Relaxed point defects in ZnCdO2 (Pna21)

Each is one defect in a periodic cell, named by the atoms that it adds and removes. Nearby atoms may have rearranged, and its site needn't be the most stable one. Unless it was free, the lattice is the bulk crystal's, which may come from another functional.

O in place of one Zn atom (Cd16O33Zn15, charge +1, atomic moments summing to 0.9 μB), loosely relaxed in r2SCAN:
64
Lattice="-5.8959 -6.8912 5.4522 5.8959 -6.8912 5.4522 -5.8959 6.8912 5.4522" pbc="T T T"
O 0.592 -2.475 2.226
O -2.332 -0.984 2.179
Zn -0.458 -0.905 2.782
O -3.319 -2.693 4.675
O -0.408 -0.788 4.755
O 2.354 -5.912 4.916
O -0.609 -4.47 4.934
O -3.54 1.004 4.927
O -5.283 -6.367 5.188
Zn 3.351 -4.293 5.443
Zn -2.441 2.568 5.418
Zn 0.467 -6.05 5.468
Cd -5.37 -2.605 5.466
Cd 0.531 -2.623 5.465
Cd -2.465 -0.808 5.476
Zn -5.437 0.872 5.456
Cd -5.281 4.215 5.502
Zn -2.365 -4.067 5.553
O 0.372 -6.148 7.42
O -2.579 -4.183 7.44
O 3.259 -4.178 7.401
O -5.522 0.743 7.413
O -2.583 2.736 7.372
O 0.614 -9.344 7.6
O -8.241 -0.984 7.637
O -2.332 -7.863 7.68
O -5.523 -6.176 7.678
O 0.577 -2.458 7.693
O -5.263 -2.435 7.686
O -2.328 -0.962 7.717
Cd -6.439 -4.274 8.035
Zn -0.415 -0.83 8.022
Cd -3.464 0.896 8.148
Zn -3.387 -9.465 8.181
Zn 2.491 -9.442 8.151
Zn -0.41 -7.777 8.176
Cd -3.459 -6.05 8.2
Cd 2.439 -6.049 8.166
Cd -0.499 -4.317 8.208
Zn -3.381 -2.551 8.221
Zn -6.342 -0.861 8.166
Cd -6.418 2.581 8.167
O -3.36 -9.57 10.132
O -0.322 -7.619 10.13
O -9.194 -2.725 10.118
O -6.273 -0.732 10.133
O -0.107 -0.658 10.102
O -3.202 -2.629 10.174
O -9.845 0.551 10.211
O -0.723 -11.132 10.338
O -6.47 -4.384 10.295
O -3.516 -5.894 10.448
O -0.585 -4.407 10.413
Cd -2.375 -7.759 10.846
Zn -5.473 -5.997 10.783
Cd -5.312 -2.6 10.836
Zn -2.483 -4.285 10.923
Cd -8.253 -0.963 10.949
Cd -2.328 -0.757 10.894
O -5.59 -6.095 12.771
O -2.58 -4.177 12.901
Cd -3.513 -6.062 13.375
Zn -3.394 -9.452 13.622
Cd -6.42 -4.265 13.638

Cd in place of one O atom (Cd17O31Zn16, charge +2), loosely relaxed in r2SCAN:
64
Lattice="-5.8959 -6.8912 5.4522 5.8959 -6.8912 5.4522 -5.8959 6.8912 5.4522" pbc="T T T"
O 0.524 -2.306 2.173
O -2.26 -0.948 2.189
Zn -0.73 -1.347 3.291
O -3.448 -5.873 4.737
O -3.286 -2.649 4.674
O -0.566 -4.384 4.891
O -3.549 1 4.891
O 2.372 -5.905 5.005
O -0.402 -0.822 5.062
Zn 0.435 -6.003 5.436
Zn -2.476 -4.286 5.399
Zn -5.439 0.85 5.447
Zn -2.532 2.581 5.42
Cd -5.317 4.223 5.354
Zn 3.446 -4.315 5.47
Cd -5.364 -2.629 5.455
Cd -2.573 -0.804 5.614
Cd 0.629 -2.717 5.661
Cd -5.855 -6.644 6.804
O 0.384 -6.121 7.393
O -2.598 -4.21 7.372
O 3.457 -4.194 7.441
O -5.505 0.726 7.409
O -2.742 2.773 7.377
O 0.607 -9.256 7.583
O -2.417 -7.753 7.745
O -5.299 -2.505 7.672
O -2.359 -0.954 7.813
O 0.636 -2.496 7.857
Cd 2.431 -6.017 8.132
Cd -6.34 2.594 8.128
Zn -3.467 -9.376 8.181
Zn 2.457 -9.435 8.169
Zn -0.461 -7.695 8.167
Cd -0.576 -4.344 8.188
Zn -3.398 -2.606 8.152
Zn -6.32 -0.891 8.154
Zn -0.459 -0.936 8.171
Cd -3.488 0.913 8.247
Cd -3.628 -5.937 8.267
Cd -6.302 -4.365 8.292
O -3.336 -9.644 10.124
O -0.308 -7.654 10.121
O -3.331 -2.759 10.107
O -6.284 -0.702 10.112
O -0.602 -11.29 10.222
O -9.139 -2.642 10.164
O -0.331 -0.67 10.277
O -0.596 -4.448 10.401
O -3.573 -5.926 10.506
O -6.477 -4.466 10.527
Cd -2.381 -7.785 10.764
Cd -5.388 -2.55 10.82
Cd -2.515 -0.909 10.82
Zn -2.484 -4.307 10.905
Cd -8.31 -0.773 10.961
Zn -5.446 -6.037 11.1
O -2.51 -4.074 12.856
O -2.285 -7.95 12.985
O -5.489 -6.088 13.15
Cd -3.19 -6.053 13.379
Cd -6.569 -4.067 13.407
Zn -3.291 -9.483 13.657
Zn -5.306 -5.831 15.223

Cd in place of one O atom (Cd17O31Zn16, charge +4), loosely relaxed in r2SCAN:
64
Lattice="-5.8959 -6.8912 5.4522 5.8959 -6.8912 5.4522 -5.8959 6.8912 5.4522" pbc="T T T"
Cd -1.051 0.837 1.088
O -2.235 -0.817 2.096
O 0.597 -2.358 2.159
Zn -0.607 -1.235 3.057
O -3.345 -5.909 4.701
O -3.209 -2.656 4.687
O -0.388 -0.689 4.844
O -0.505 -4.403 4.927
O 2.454 -5.959 5.018
O -3.543 0.966 4.993
Zn 3.296 -4.219 5.329
Cd -5.32 -2.63 5.346
Zn 0.494 -6.017 5.437
Zn -2.422 -4.321 5.369
Cd -5.32 4.305 5.389
Zn -5.464 0.879 5.452
Cd 0.521 -2.586 5.564
Cd -2.476 -0.824 5.616
Zn -2.579 2.551 5.564
O -2.641 -4.274 7.331
O 0.32 -6.137 7.384
O 3.473 -4.34 7.391
O -5.528 0.755 7.404
O -2.671 2.712 7.512
O -2.358 -7.857 7.616
O -5.307 -2.485 7.554
O -8.16 -1.123 7.649
O 0.657 -9.305 7.772
O 0.623 -2.478 7.768
O -2.355 -1.032 7.835
Cd -0.571 -4.29 8.134
Zn -3.442 -2.674 8.083
Zn -3.425 -9.402 8.168
Zn 2.559 -9.423 8.205
Zn -0.46 -7.729 8.178
Zn -6.266 -0.856 8.156
Zn -0.454 -0.925 8.212
Cd -3.507 0.832 8.223
Cd -6.319 2.615 8.173
Cd 2.264 -6.047 8.283
Cd -3.235 -6.041 8.36
Cd -6.576 -3.816 8.616
O -3.437 -2.93 10.032
O -3.383 -9.535 10.125
O -0.318 -7.636 10.124
O -9.132 -2.741 10.124
O -6.165 -0.76 10.115
O -0.562 -4.407 10.344
O -0.392 -0.642 10.305
O -0.582 -11.407 10.396
O -3.529 -5.973 10.522
Cd -2.595 -1.096 10.615
O -6.493 -4.43 10.668
Cd -8.25 -0.85 10.84
Cd -2.319 -7.815 10.903
Zn -2.428 -4.339 10.9
Cd -5.329 -2.533 11.042
Zn -5.407 -6.017 11.087
O -2.47 -4.048 12.834
O -5.434 -6.13 13.155
Cd -3.153 -6.042 13.351
Cd -6.486 -4.181 13.472
Zn -3.375 -9.525 13.63
Zn -5.193 -5.947 15.334

Cd in place of one O atom (Cd17O31Zn16, charge +3, atomic moments summing to 0.7 μB), relaxed in r2SCAN:
64
Lattice="-5.8959 -6.8912 5.4522 5.8959 -6.8912 5.4522 -5.8959 6.8912 5.4522" pbc="T T T"
O -2.221 -0.851 2.13
O 0.598 -2.387 2.184
Zn -0.556 -1.192 3.085
O -3.345 -5.906 4.702
O -3.247 -2.664 4.68
O -0.546 -4.396 4.916
O -0.366 -0.742 4.909
O -3.547 0.975 4.948
O 2.38 -5.941 4.991
Zn 0.441 -6.017 5.428
Zn -2.452 -4.306 5.397
Zn 3.367 -4.305 5.409
Cd -5.351 -2.63 5.366
Zn -5.458 0.873 5.449
Cd -5.326 4.288 5.4
Zn -2.566 2.555 5.524
Cd 0.573 -2.646 5.583
Cd -2.49 -0.824 5.577
Cd -6.504 -6.084 6.698
O 0.336 -6.142 7.383
O -2.668 -4.267 7.36
O 3.501 -4.304 7.419
O -5.539 0.749 7.406
O -2.671 2.716 7.476
O -5.287 -2.463 7.578
O -8.183 -1.112 7.579
O -2.417 -7.802 7.681
O 0.633 -9.282 7.751
O 0.625 -2.521 7.79
O -2.337 -1 7.789
Zn -3.412 -2.626 8.112
Zn -6.306 -0.87 8.146
Zn -3.417 -9.418 8.198
Zn 2.548 -9.404 8.192
Zn -0.495 -7.702 8.186
Cd -3.612 -6.029 8.208
Cd 2.326 -6.037 8.208
Cd -0.613 -4.337 8.154
Zn -0.448 -0.959 8.207
Cd -3.512 0.841 8.218
Cd -6.357 2.611 8.158
Cd -6.429 -3.975 8.572
O -3.33 -9.611 10.149
O -0.33 -7.638 10.132
O -3.386 -2.819 10.065
O -9.144 -2.721 10.134
O -6.228 -0.754 10.108
O -0.362 -0.649 10.298
O -0.562 -11.429 10.384
O -3.569 -5.934 10.439
O -0.573 -4.414 10.364
O -6.476 -4.422 10.686
Cd -2.543 -0.985 10.738
Cd -2.377 -7.773 10.816
Zn -2.46 -4.328 10.859
Cd -8.282 -0.848 10.898
Cd -5.325 -2.506 11.013
Zn -5.414 -6.03 11.103
O -2.508 -4.051 12.809
O -5.433 -6.138 13.156
Cd -3.136 -6.046 13.346
Cd -6.493 -4.165 13.469
Zn -3.34 -9.538 13.63
Zn -5.19 -5.951 15.267

Zn in place of one O atom (Cd16O31Zn17, charge +4), relaxed in r2SCAN:
64
Lattice="-5.8959 -6.8912 5.4522 5.8959 -6.8912 5.4522 -5.8959 6.8912 5.4522" pbc="T T T"
Zn -0.338 -1.193 1.434
O -2.152 -0.967 2.205
O 0.435 -2.201 2.793
Zn -1.223 -1.51 3.873
O -3.01 -2.475 4.578
O -3.456 -5.83 4.805
O -3.58 1.08 4.829
O 2.385 -5.813 5.011
O -0.549 -4.378 4.97
Cd -5.234 -2.602 5.271
Zn -5.488 0.926 5.347
Zn 0.46 -6.025 5.407
Zn -2.482 -4.236 5.352
Zn -2.506 2.609 5.413
Zn 3.543 -4.294 5.474
Cd 0.754 -2.701 5.549
O -0.554 -0.816 5.52
Cd -2.866 -0.639 5.891
O -2.695 -4.163 7.315
O -5.474 0.814 7.314
O -2.714 2.86 7.348
O 0.411 -6.19 7.354
O 3.431 -4.197 7.423
O -5.229 -2.398 7.488
O -2.4 -7.781 7.632
O -8.143 -0.963 7.584
O 0.596 -9.315 7.676
Zn -0.47 -0.898 7.749
O 0.64 -2.498 7.827
Cd -0.592 -4.377 7.914
Zn 2.471 -9.44 8.04
O -2.401 -0.886 8.029
Cd 2.466 -6.055 8.074
Zn -6.248 -0.802 8.087
Zn -3.443 -9.337 8.221
Zn -0.463 -7.726 8.15
Zn -3.422 -2.601 8.205
Cd -6.346 2.59 8.186
Cd -3.309 -5.955 8.314
Cd -6.438 -3.966 8.315
Cd -3.531 1.088 8.276
O -6.205 -0.721 10.045
O -3.184 -9.596 10.147
O -0.284 -7.636 10.09
O -3.394 -2.767 10.148
O -9.044 -2.63 10.058
O -0.695 -4.466 10.181
Cd 0.637 -2.797 10.2
O -0.505 -11.287 10.31
O -6.467 -4.466 10.43
O -3.608 -5.94 10.463
Cd -2.551 -0.832 10.538
O -0.287 -0.772 10.535
Cd -2.313 -7.728 10.845
Zn -2.506 -4.311 10.896
Cd -5.421 -2.547 10.931
Cd -8.264 -0.754 10.852
Zn -5.459 -5.998 11.095
O -2.468 -4.09 12.835
O -5.49 -6.062 13.182
Zn -3.252 -9.423 13.534
Cd -3.292 -6.007 13.462
Cd -6.567 -4.158 13.522
Zn -5.349 -5.966 15.608

One O vacancy (Cd40O79Zn40, charge +2), relaxed in r2SCAN:
159
Lattice="0 13.7823 0 5.8959 6.8912 -10.9043 -11.7918 6.8912 -5.4522" pbc="T T T"
O -2.613 16.496 -14.408
O -5.505 21.407 -14.415
O -2.6 23.393 -14.398
O -2.368 12.78 -14.187
O -5.275 18.243 -14.193
O -2.344 19.681 -14.157
O -5.294 25.117 -14.189
Cd -0.495 16.418 -13.665
Cd -6.412 23.224 -13.659
Zn -3.398 11.198 -13.614
Zn -0.439 12.894 -13.638
Zn -3.388 18.121 -13.619
Zn -6.337 19.84 -13.635
Zn -0.445 19.805 -13.631
Cd -3.447 21.519 -13.65
Cd -0.538 23.273 -13.646
Zn -6.557 12.546 -13.484
Cd -3.181 14.643 -13.55
Cd -6.587 16.699 -13.541
O -3.316 11.085 -11.663
O 2.588 11.078 -11.666
O -6.258 13.041 -11.68
O -0.39 13.049 -11.678
O 2.571 17.948 -11.675
O -3.315 17.951 -11.669
O -6.239 19.916 -11.676
O -0.36 19.925 -11.67
O -0.619 16.229 -11.453
O -0.6 9.357 -11.427
O -3.55 14.75 -11.428
O 2.336 14.763 -11.425
O -6.482 16.239 -11.439
O -3.542 21.653 -11.436
O 2.345 21.659 -11.433
O -6.471 23.145 -11.446
Cd 3.435 19.819 -10.973
Zn -2.498 9.457 -10.91
Zn 3.374 9.46 -10.929
Cd -5.346 11.165 -10.861
Cd 0.517 11.192 -10.934
Cd -8.334 12.946 -10.861
Cd -2.411 12.909 -10.851
Cd 3.467 12.944 -10.92
Zn -5.444 14.653 -10.899
Zn 0.437 14.652 -10.907
Zn -8.405 16.345 -10.879
Zn 3.384 16.344 -10.911
Zn -2.496 16.361 -10.877
Cd -5.341 18.088 -10.86
Cd 0.508 18.056 -10.926
Cd -8.307 19.813 -10.947
Cd -2.418 19.825 -10.924
Zn -5.437 21.54 -10.909
Zn 0.437 21.544 -10.915
Zn -8.374 23.258 -10.918
O 0.333 7.625 -8.953
O -8.453 9.624 -8.953
O -2.611 9.603 -8.951
O 3.282 9.571 -8.958
O -5.536 14.519 -8.955
O -5.543 21.41 -8.952
O 0.365 14.523 -8.941
O -8.472 16.479 -8.936
O -2.587 16.474 -8.929
O 3.322 16.489 -8.94
O 3.511 5.92 -8.742
O -5.292 11.335 -8.668
O 0.567 11.322 -8.708
O -8.241 12.816 -8.67
O -2.345 12.811 -8.651
O 3.552 12.778 -8.692
O -5.292 18.19 -8.667
O 0.575 18.194 -8.705
O -8.229 19.669 -8.717
O -2.365 19.685 -8.708
Cd -9.285 21.523 -8.259
Cd -3.481 7.734 -8.197
Cd 2.363 7.73 -8.175
Cd -6.399 9.49 -8.179
Cd -0.556 9.487 -8.199
Zn -9.277 11.218 -8.178
Zn -3.385 11.21 -8.154
Zn 2.443 11.218 -8.196
Zn -6.342 12.921 -8.156
Cd -9.389 14.637 -8.172
Cd -3.49 14.631 -8.161
Cd 2.42 14.623 -8.186
Cd -6.426 16.366 -8.166
Cd -0.534 16.361 -8.155
Zn -9.288 18.091 -8.195
Zn -3.381 18.093 -8.163
Zn 2.455 18.072 -8.191
Zn -6.326 19.793 -8.183
Zn -0.468 19.788 -8.188
Zn -0.438 12.926 -8.142
O 2.621 4.205 -6.233
O -0.348 6.145 -6.226
O -9.192 11.073 -6.219
O -3.286 11.076 -6.201
O 2.61 11.053 -6.24
O -6.245 13.048 -6.204
O -0.327 13.05 -6.177
O -9.197 17.954 -6.231
O -3.288 17.963 -6.208
O -6.238 19.933 -6.222
O -9.415 7.869 -5.964
O -3.54 7.871 -5.978
O 2.36 7.87 -5.971
O -6.481 9.355 -5.963
O -0.589 9.352 -5.978
O -9.438 14.764 -5.962
O 2.366 14.77 -5.952
O -6.484 16.245 -5.957
Zn -11.306 7.803 -5.895
O -3.533 14.762 -5.948
O -0.576 16.24 -5.927
Cd 0.551 4.299 -5.475
Cd -2.409 6.048 -5.472
Zn -5.434 7.76 -5.454
Zn 0.445 7.759 -5.46
Zn -8.369 9.482 -5.468
Zn -2.493 9.453 -5.455
Cd -11.245 11.223 -5.51
Cd -5.347 11.19 -5.478
Cd 0.544 11.168 -5.468
Cd -8.303 12.942 -5.469
Cd -2.401 12.935 -5.458
Zn -11.343 14.658 -5.474
Zn -8.383 16.346 -5.453
Cd -11.25 18.038 -5.511
Cd -5.346 18.071 -5.471
Cd -8.289 19.796 -5.505
Zn -5.438 14.656 -5.445
Zn 0.469 14.656 -5.394
Zn -2.493 16.354 -5.443
O -5.571 7.634 -3.49
O 0.362 7.631 -3.499
O -2.601 9.586 -3.492
O -5.549 14.527 -3.486
O -2.604 16.495 -3.476
O 0.387 14.541 -3.4
O -2.363 5.914 -3.251
O -5.289 11.339 -3.26
O -5.309 4.426 -3.25
O 0.613 4.447 -3.243
O 0.598 11.312 -3.24
O -2.347 12.803 -3.227
Cd -0.549 2.655 -2.784
Cd -0.544 9.479 -2.756
Cd -3.493 14.628 -2.755
Zn -3.411 4.335 -2.727
Zn -0.463 6.029 -2.745
Cd -3.5 7.733 -2.744
Zn -3.391 11.203 -2.738
Zn -0.453 12.885 -2.747
O -0.376 6.164 -0.779
O -0.366 13.033 -0.734
O -0.589 2.47 -0.479
O -0.61 9.349 -0.528
